Relaxed structures: amorphous Ge5Si5Te70S20

A learned potential made each cell by melting and quenching, and DFT then relaxed it at 0 K.

A cell of the glass, with its volume free (5 Ge, 20 S, 5 Si and 70 Te atoms), relaxed in r2SCAN+rVV10:
100
Lattice="15.1685 0 0 0 15.1685 0 0 0 15.1685" pbc="T T T"
Te 0.003 0.258 0.181
Te 7.925 10.371 0.546
S 3.577 1.443 0.61
Te 9.605 1.736 0.834
Si 4.548 14.706 0.821
Te 0.178 10.362 1.114
Te 14.04 2.48 1.408
Te 12.687 6.994 1.368
S 3.182 13.117 1.356
Te 8.538 6.484 1.765
Te 11.198 12.648 1.937
Te 1.955 6.383 2.07
Te 8.205 12.689 2.069
Te 14.191 12.857 2.229
S 5.964 0.034 2.347
Te 4.541 7.587 2.357
Ge 4.562 1.764 2.575
Te 11.601 2.083 2.838
Te 7.422 8.843 2.855
S 5.435 3.723 3.171
Te 13.186 5.226 3.443
Te 5.62 11.544 3.737
S 3.187 1.59 4.321
Te 9.531 5.75 4.286
Te 3.227 10.046 4.274
Te 11.226 13.408 4.648
Te 9.05 2.36 4.669
Te 8.77 14.725 4.737
Te 12.135 9.083 4.815
Te 14.29 11.557 4.795
Si 4.195 3.384 4.885
Te 14.91 6.851 4.97
S 2.84 4.963 5.334
Te 7.237 6.753 5.531
Te 13.614 0.602 5.63
Te 9.889 10.497 5.652
Te 0.954 13.582 5.717
Te 14.961 2.967 6.078
Te 6.604 11.49 6.343
Te 2.678 11.559 6.585
S 5.27 3.336 6.723
Te 10.829 2.822 7.096
Te 8.631 8.476 7.207
Si 3.805 4.826 7.257
Te 13.597 6.111 7.303
Te 0.181 10.047 7.475
S 2.967 0.716 7.574
Te 5.461 13.693 7.6
Te 10.188 5.477 7.719
Te 11.785 14.927 7.714
Te 2.523 7.996 7.754
Ge 1.482 2.388 7.947
S 4.675 6.615 7.91
Te 12.744 8.755 7.861
Te 7.438 0.301 8.204
Te 13.371 12.57 8.38
S 2.474 4.2 8.812
Te 7.716 4.965 8.944
Te 8.531 11.382 9.043
Si 2.24 0.047 9.461
Te 12.485 2.715 9.591
S 0.543 1.329 9.685
S 1.682 13.167 9.68
Te 9.284 13.993 9.768
Ge 1.979 7.877 10.32
S 0.076 6.807 10.828
Te 13.5 8.509 10.758
Te 12.351 12.342 10.909
S 3.761 0.135 10.968
Te 10.266 8.651 10.982
Te 5.467 8.187 11.145
S 4.8 12.045 11.145
Te 12.187 4.927 11.16
Te 9.856 1.754 11.262
S 1.86 9.907 11.33
Si 3.088 13.305 11.284
S 3.493 6.688 11.395
Te 8.479 4.196 11.459
Te 8.005 10.284 11.536
Te 13.022 14.901 11.792
Ge 3.979 10.126 12.001
Te 4.679 3.573 12.666
Te 0.625 1.641 12.991
S 1.944 12.968 13.057
Te 8.028 0.724 13.218
Te 2.03 3.977 13.417
Te 10.437 7.664 13.528
Te 9.481 13.558 13.475
Te 12.594 3.536 13.604
Te 13.961 10.574 13.936
S 5.334 13.917 14.171
S 4.12 10.318 14.26
Ge 3.63 12.469 14.444
Te 12.026 14.39 14.37
Te 14.325 6.204 14.468
Te 10.134 4.116 14.819
Te 11.332 9.989 14.808
Te 6.055 4.481 14.858
Te 5.444 7.173 14.903
Te 1.384 7.868 15.001

A cell of the glass, with its volume free (5 Ge, 20 S, 5 Si and 70 Te atoms), relaxed in r2SCAN+rVV10:
100
Lattice="15.0124 0 0 0 15.0124 0 0 0 15.0124" pbc="T T T"
Te 2.831 9.733 0.15
Ge 11.796 0.617 0.338
Te 10.208 4.537 0.683
Te 6.118 9.006 0.765
Te 10.106 9.256 0.786
Te 4.571 13.611 0.844
S 13.816 14.845 0.846
Te 5.201 4.287 0.976
Te 11.521 11.533 1.441
Te 7.827 0.888 1.55
Te 8.203 6.112 1.884
Te 12.739 6.571 1.925
S 11.306 1.379 2.389
Te 2.804 14.766 2.613
S 14.676 2.933 2.728
Te 5.84 12.114 2.731
Te 8.435 13.466 2.67
Ge 13.517 1.003 2.799
Te 2.948 10.474 2.935
Te 1.063 12.427 2.885
Te 4.795 2.177 3.01
Te 14.615 8.414 2.957
Te 1.71 6.5 3.27
Te 6.366 8.279 3.453
Te 8.712 4.166 3.902
Te 8.787 9.964 3.981
Te 12.031 10.654 3.996
Ge 0.943 2.795 4.579
Te 3.306 3.977 4.574
Te 11.18 5.866 4.905
S 1.326 0.68 5.095
Te 13.969 14.776 5.059
Te 11.141 13.556 5.183
Te 6.388 0.237 5.297
Te 6.6 4.486 5.591
Te 13.622 7.194 5.8
Te 3.535 12.858 5.877
Te 1.924 6.544 6.104
Te 9.842 0.95 6.263
S 14.813 3.765 6.295
Te 0.747 11.082 6.306
Te 4.066 8.251 6.442
Te 7.478 7.035 6.479
Te 5.802 11.226 6.543
Te 8.741 10.036 6.72
Te 7.682 13.304 6.823
Te 13.208 9.896 6.876
Te 5.024 1.485 7.358
Te 9.983 6.263 7.466
S 11.778 1.682 7.551
Te 12.005 12.742 7.834
Te 0.749 2.601 8.194
Te 3.364 14.327 8.156
Te 13.161 5.986 8.333
Te 14.354 13.967 8.47
Te 3.074 3.896 8.791
Te 2.998 9.065 8.977
Te 1.189 11.602 8.98
Te 6.193 5.735 9.487
Ge 10.948 1.643 9.601
S 8.874 2.535 9.591
Te 5.943 9.978 9.629
Te 10.708 9.827 9.741
Te 14.02 8.024 9.989
Te 8.463 11.378 10.223
Te 8.467 7.198 10.277
S 6.797 14.821 10.322
S 12.601 2.786 10.624
S 10.329 14.8 10.701
S 1.864 0.387 10.917
Si 8.515 0.92 10.936
Te 2.582 5.338 11.232
Te 10.208 5.353 11.334
Te 14.873 5.691 11.343
Te 5.672 4.398 11.819
S 4.307 12.952 11.804
Te 2.544 9.331 12.055
Si 5.902 14.334 12.194
S 13.557 14.693 12.236
Te 5.404 8.876 12.329
Te 0.017 10.788 12.303
Si 13.101 1.761 12.431
Te 11.621 9.448 12.367
Si 3.16 14.631 12.436
Si 0.508 0.447 12.568
S 8.241 1.781 12.872
S 4.748 0.934 13.009
S 0.022 2.47 13.017
Te 9.167 10.338 13.397
S 7.256 13.327 13.501
Te 6.15 6.446 13.796
Te 10.867 6.506 13.751
S 11.668 2.316 13.868
S 1.688 14.359 13.961
Ge 8.525 0.028 14.239
Te 14.147 6.161 14.414
S 10.546 14.053 14.359
Te 1.887 6.246 14.95
Te 2.74 3.579 14.97
Te 14.988 10.141 14.99

A cell of the glass, with its volume free (5 Ge, 20 S, 5 Si and 70 Te atoms), relaxed in r2SCAN+rVV10:
100
Lattice="14.941 0 0 0 14.941 0 0 0 14.941" pbc="T T T"
Te 13.272 7.395 0.022
S 0.79 1.327 0.263
Te 14.567 11.253 0.482
Te 5.94 6.625 0.565
Te 0.382 5.816 1.003
Te 2.436 14.557 1.012
Te 9.121 7.17 1.141
Te 12.769 14.858 1.085
Te 3.247 3.729 1.161
Te 4.684 10.468 1.404
Te 4.737 1.452 1.501
Te 2.297 7.708 1.593
Te 9.266 2.108 1.736
Te 10.623 13.213 1.818
Te 6.977 3.532 2.186
Te 11.467 10.454 2.159
Te 11.688 7.264 2.353
Te 8.359 9.467 2.708
Te 4.358 12.796 2.955
Te 6.943 13.865 3.035
S 1.813 3.477 3.137
S 13.008 3.546 3.065
Ge 13.066 1.319 3.301
Te 5.723 8.778 3.339
S 1.435 10.807 3.488
Te 1.615 8.462 4.161
S 0.057 0.919 4.383
S 4.681 5.035 4.419
S 13.63 12.603 4.374
S 11.326 0.646 4.529
S 10.023 4.159 4.665
Si 2.947 3.849 4.851
Ge 12.243 4.277 5.068
Si 0.365 11.488 5.227
Te 11.528 10.373 5.258
Te 13.334 6.622 5.417
Si 14.476 14.177 5.548
Te 9.523 8.487 5.621
Te 9.889 12.616 5.592
Te 6.671 13.963 5.875
S 3.605 2.139 5.987
S 1.339 13.205 6.129
S 7.28 2.744 6.191
S 1.575 4.763 6.215
S 7.549 6.03 6.231
Te 7.461 11.342 6.225
Ge 5.879 4.515 6.26
Si 8.775 4.27 6.39
Si 11.962 1.114 6.503
S 14.852 9.949 6.498
Te 4.216 10.938 6.497
S 12.963 2.979 6.762
Te 4.147 8.265 7.216
S 13.316 14.594 7.298
S 10.073 0.912 7.467
Ge 2.733 3.445 7.625
Te 12.841 6.823 8.174
S 9.723 4.476 8.291
Te 10.344 8.18 8.306
Te 4.671 4.951 8.503
Te 1.408 8.161 8.568
Te 3.726 14.222 8.589
Ge 10.198 2.424 9.121
Te 5.675 0.956 9.283
Te 1.411 2.181 9.371
Te 8.008 11.284 9.534
Te 4.512 11.482 9.463
Te 0.202 11.961 9.472
Te 5.375 8.463 9.697
Te 10.839 11.195 9.774
Te 12.673 2.333 10.059
Te 0.101 4.637 10.243
Te 8.277 14.372 10.3
Te 2.311 6.437 10.548
S 8.733 1.928 10.706
Te 14.716 9.631 10.914
Te 10.921 13.645 11.195
Te 6.923 5.847 11.443
Te 12.934 6.902 11.407
Te 14.874 13.845 11.414
Te 10.58 5.495 11.671
Te 8.85 7.784 11.951
Te 2.799 14.596 12.046
Te 5.126 1.473 12.257
Te 7.324 10.506 12.265
Te 4.67 12.447 12.299
Te 12.405 1.456 12.672
Te 3.475 3.599 12.792
Te 2.031 8.991 12.759
Te 0.974 2.178 12.942
Te 12.954 11.503 13.159
Te 4.889 8.362 13.655
Te 6.962 4.503 13.956
Te 11.043 9.661 14.043
Te 13.004 3.75 14.102
Te 2.037 11.485 14.052
Te 8.717 1.088 14.176
Te 10.272 4.404 14.337
Te 8.739 11.882 14.311
Te 6.902 13.99 14.733

A cell of the glass, with its volume free (5 Ge, 20 S, 5 Si and 70 Te atoms), relaxed in r2SCAN+rVV10:
100
Lattice="15.0871 0 0 0 15.0871 0 0 0 15.0871" pbc="T T T"
Ge 9.192 7.524 0.171
Te 4.132 3.375 0.273
Te 6.726 2.458 0.355
S 11.109 8.677 0.388
Te 10.343 1.078 0.513
Te 3.488 7.719 0.464
S 9.371 5.382 0.85
Ge 10.367 10.721 1.023
Te 0.673 3.514 1.227
Te 0.24 7.302 1.188
Te 12.302 12.431 1.164
Te 6.057 14.899 1.204
S 7.507 8.537 1.278
Te 2.509 12.334 1.649
Te 11.72 2.86 2.317
Te 12.812 6.704 2.344
Te 9.66 14.24 2.349
Te 1.082 1.138 2.541
Te 14.161 10.968 2.836
Te 5.044 12.254 2.775
Ge 8.478 5.559 2.879
S 6.246 5.719 2.881
S 7.496 0.116 3.106
Te 3.811 7.847 3.168
Si 8.428 8.905 3.189
S 9.658 10.633 3.178
S 5.057 2.541 3.76
S 9.52 7.229 3.943
Te 2.009 9.805 3.949
Te 13.817 4.744 4.024
S 8.516 3.718 4.131
Si 6.392 4.097 4.284
Te 12.828 9.08 4.309
S 6.75 9.404 4.419
Te 11.198 0.64 4.603
Te 4.85 14.206 4.858
Te 0.408 1.806 5.186
Si 4.359 2.849 5.795
Te 2.06 3.958 5.783
Te 0.128 7.936 5.761
Te 2.683 12.86 5.913
Te 12.113 11.747 6.228
S 5.719 4.483 6.27
Te 9.653 14.107 6.266
Si 7.534 9.639 6.388
Te 13.905 13.836 6.389
Te 13.037 6.242 6.472
Te 3.231 10.085 6.645
Te 11.784 2.628 6.738
S 9.616 9.332 6.712
Te 7.874 1.038 6.935
S 6.836 11.575 6.909
S 4.559 1.183 6.985
Te 2.631 7.068 7.09
S 6.808 8.064 7.659
Si 8.851 8.036 8.268
Te 2.31 14.49 8.328
S 9.703 6.097 8.414
Te 14.16 1.896 8.572
Te 9.731 2.254 8.607
Te 15.069 13.08 8.844
Te 13.063 7.896 9.084
Te 11.719 11.488 9.057
Te 13.854 4.641 9.267
Te 7.119 11.548 9.329
Te 9.522 13.1 9.452
Te 3.218 3.53 9.595
Te 4.059 10.515 9.559
Te 1.926 6.906 9.861
Te 6.57 14.874 9.973
Ge 10.827 7.16 10.101
Te 6.122 5.992 10.246
S 9.281 8.819 10.204
Te 1.43 1.53 10.397
Te 6.746 2.504 10.711
Te 1.185 9.498 10.696
Te 4.66 8.261 11.198
Te 11.854 15.017 11.391
Te 11.182 2.633 11.861
Ge 3.286 4.134 12.126
Te 14.071 4.401 12.062
Te 13.972 8.671 12.179
Te 11.711 11.173 12.339
Te 10.934 6.099 12.534
Te 14.368 12.176 12.543
Te 3.476 13.089 12.544
Te 6.164 13.782 12.479
Te 8.529 2.37 12.819
Te 5.477 5.371 12.865
Te 1.362 5.757 12.875
Te 6.501 9.622 12.895
S 8.757 7.235 13.084
Te 13.966 14.814 13.232
S 3.273 2.27 13.386
Te 10.121 13.223 13.379
Te 4.222 10.199 14.341
S 8.8 11.471 14.75
Te 14.732 9.553 14.791
Te 2.602 14.379 14.847
Te 13.311 3.192 15.085

A cell of the glass, with its volume free (5 Ge, 20 S, 5 Si and 70 Te atoms), relaxed in r2SCAN+rVV10:
100
Lattice="15.2168 0 0 0 15.2168 0 0 0 15.2168" pbc="T T T"
Te 1.183 13.858 0.083
S 7.621 9.447 0.439
Te 1.051 5.784 0.731
S 4.721 14.752 0.938
Te 4.209 7.237 0.993
Te 13.523 8.4 1.113
S 4.288 11.027 1.064
Te 8.659 2.695 1.307
Te 13.891 4.394 1.315
Te 6.036 3.521 1.427
Te 10.885 13.55 1.485
Ge 6.25 10.373 1.959
Te 14.805 10.712 1.956
Si 4.886 12.858 1.96
S 6.912 12.483 2.486
S 1.516 0.942 2.687
Te 10.16 7.55 2.839
Te 10.496 11.126 2.757
Ge 3.554 15.202 2.774
Te 15.144 7.496 3.41
Te 13.081 1.602 3.556
Te 4.649 7.056 3.648
S 3.514 13.154 3.566
S 2.487 4.482 3.835
Te 10.466 4.876 3.769
Te 13.103 14.015 3.973
S 4.552 1.46 4.126
Ge 2.472 2.278 4.184
Te 13.898 5.194 4.157
Te 6.41 9.156 4.201
Te 7.701 5.106 4.327
Te 12.87 10.847 4.26
Te 10.545 1.791 4.701
Te 0.684 11.807 5.324
Te 10.069 8.505 5.433
Te 8.886 13.11 5.689
Si 2.365 4.367 5.974
S 1.572 2.407 6.227
Te 14.863 14.218 6.214
Te 7.619 2.118 6.334
Te 7.917 6.908 6.401
S 4.296 4.641 6.872
S 1.293 5.925 6.923
Te 5.092 13.24 6.937
Te 13.269 8.081 7.089
Te 11.631 2.506 7.237
S 3.951 8.211 7.225
Te 2.815 11.587 7.217
Te 11.137 12.456 7.162
Te 7.778 14.786 7.606
Si 3.248 6.277 7.733
Te 9.149 3.448 8.184
Te 4.118 0.039 8.622
Te 0.14 9.014 8.565
Te 9.492 8.749 8.805
Te 1.724 13.777 8.906
Te 13.119 14.71 9.022
Te 11.694 7.076 9.126
Te 14.279 11.503 9.257
Te 14.217 4.686 9.422
Si 4.128 8.321 9.357
Te 9.955 11.405 9.42
Te 0.303 1.092 9.54
S 3.378 6.369 9.843
S 6.127 8.728 9.893
Te 6.401 4.08 10.264
Te 11.936 3.41 10.393
S 3.054 9.816 10.432
S 5.638 12.343 10.741
Te 7.593 1.595 10.856
Te 2.774 2.489 10.958
Ge 5.13 10.255 11.213
Te 11.86 0.651 11.323
Te 8.232 5.916 11.305
S 8.889 14.009 11.352
Te 0.003 6.019 11.592
Ge 7.502 12.543 12.027
Te 12.006 9.336 12.081
Te 14.501 10.817 12.097
Te 14.804 0.203 12.28
S 8.308 10.404 12.308
Te 2.361 0.518 12.96
Te 3.955 4.302 12.979
Te 12.64 6.475 12.989
Te 6.271 1.114 13.268
S 5.105 9.536 13.318
Te 13.685 3.756 13.541
Te 8.858 4.349 13.538
Te 1.999 12.004 13.462
Si 6.933 10.488 13.936
Te 11.569 2.046 14.249
S 6.73 12.597 14.155
Te 12.459 12.73 14.514
Te 10.077 6.58 14.621
Te 0.786 9.709 14.604
Te 11.344 9.985 14.718
Te 8.326 0.385 14.886
Te 6.286 5.673 14.859
Te 13.761 0.215 15.042
Te 2.481 3.485 15.127

A cell of the glass, with its volume free (5 Ge, 20 S, 5 Si and 70 Te atoms), relaxed in r2SCAN+rVV10:
100
Lattice="15.1099 0 0 0 15.1099 0 0 0 15.1099" pbc="T T T"
Te 6.487 0.614 0.023
Te 5.209 3.015 0.197
Si 11.599 3.384 0.265
Te 10.553 14.776 0.33
Te 5.225 7.588 0.706
Te 2.409 10.618 0.851
S 15.027 4.606 0.97
Te 11.37 10.647 1.26
Te 14.588 13.743 1.264
Te 14.243 10.411 1.381
Te 7.754 4.14 1.881
Ge 13.903 2.92 2.02
Te 4.668 9.816 2.252
S 11.713 3.47 2.375
Te 2.922 13.703 2.389
Te 7.488 12.336 2.47
Te 11.659 13.781 2.631
Te 0.108 0.865 2.8
Te 8.332 1.544 3.01
Te 3.939 2.625 3.001
Ge 0.195 5.464 2.984
S 14.011 7.304 3.123
S 2.364 6.079 3.247
Te 5.05 0.242 3.326
Te 8.052 9.18 3.273
Te 6.278 5.22 3.916
Te 9.19 13.814 4.109
S 14.642 3.806 4.242
S 1.35 9.595 4.436
Te 8.537 6.693 4.521
Te 10.339 9.852 4.578
Si 14.868 8.233 4.821
S 14.927 12.872 5.311
Te 2.208 13.436 5.432
Ge 2.333 6.17 5.45
Te 8.834 2.517 5.571
Te 11.464 1.728 5.763
S 13.46 9.471 5.84
Te 5.644 11.223 5.77
Te 11.971 5.218 5.921
Ge 0.198 10.79 6
S 4.105 7.344 6.19
S 0.392 6.796 6.305
S 2.923 4.283 6.529
Te 11.245 14.222 6.685
Te 6.897 9.209 7.149
Te 9.387 10.283 7.266
Si 4.314 5.614 7.431
Te 1.595 0.86 7.506
Te 4.721 13.398 7.452
S 6.314 4.889 7.622
Te 7.523 13.764 7.6
Te 13.834 4.224 7.84
Te 10.08 5.978 7.76
Te 1.707 10.412 8.039
Te 4.276 1.267 8.059
Te 7.955 1.125 8.7
Te 12.511 11.537 8.853
Te 12.024 2.44 8.986
Te 12.887 14.333 9.074
Te 11.286 8.036 9.15
Te 1.071 2.988 9.521
S 3.925 5.992 9.51
Si 5.987 5.503 9.645
Te 14.979 11.002 10.127
S 7.357 7.091 10.171
Te 4.461 9.672 10.155
Te 6.783 11.435 10.829
Te 0.283 7.707 10.903
Te 3.856 1.583 10.979
Te 2.513 13.419 11.007
S 6.429 4.067 11.156
Te 12.741 7.022 11.286
Te 8.022 0.629 11.477
Te 0.01 1.302 11.471
S 10.066 4.736 11.455
Te 5.25 14.306 11.499
Te 12.704 2.673 11.663
Ge 8.001 5.567 11.654
Te 9.195 13.123 11.722
Te 2.677 10.812 11.931
Te 0.569 5.096 11.994
Te 10.645 10.388 12.13
Te 12.356 14.352 12.19
Te 13.086 11.825 12.802
Te 5.034 8.447 13.124
Te 7.467 9.903 13.056
Te 2.916 5.109 13.379
Si 9.943 4.806 13.6
S 8.195 6.05 13.822
Te 0.931 13.695 13.814
Te 2.852 2.073 13.927
Te 14.458 8.74 14.281
S 9.686 2.883 14.498
S 11.728 5.396 14.548
Te 10.757 8.816 14.481
Te 3.658 14.321 14.697
S 13.145 2.093 14.859
Te 8.516 12.906 14.898
Te 1.977 7.922 15.012
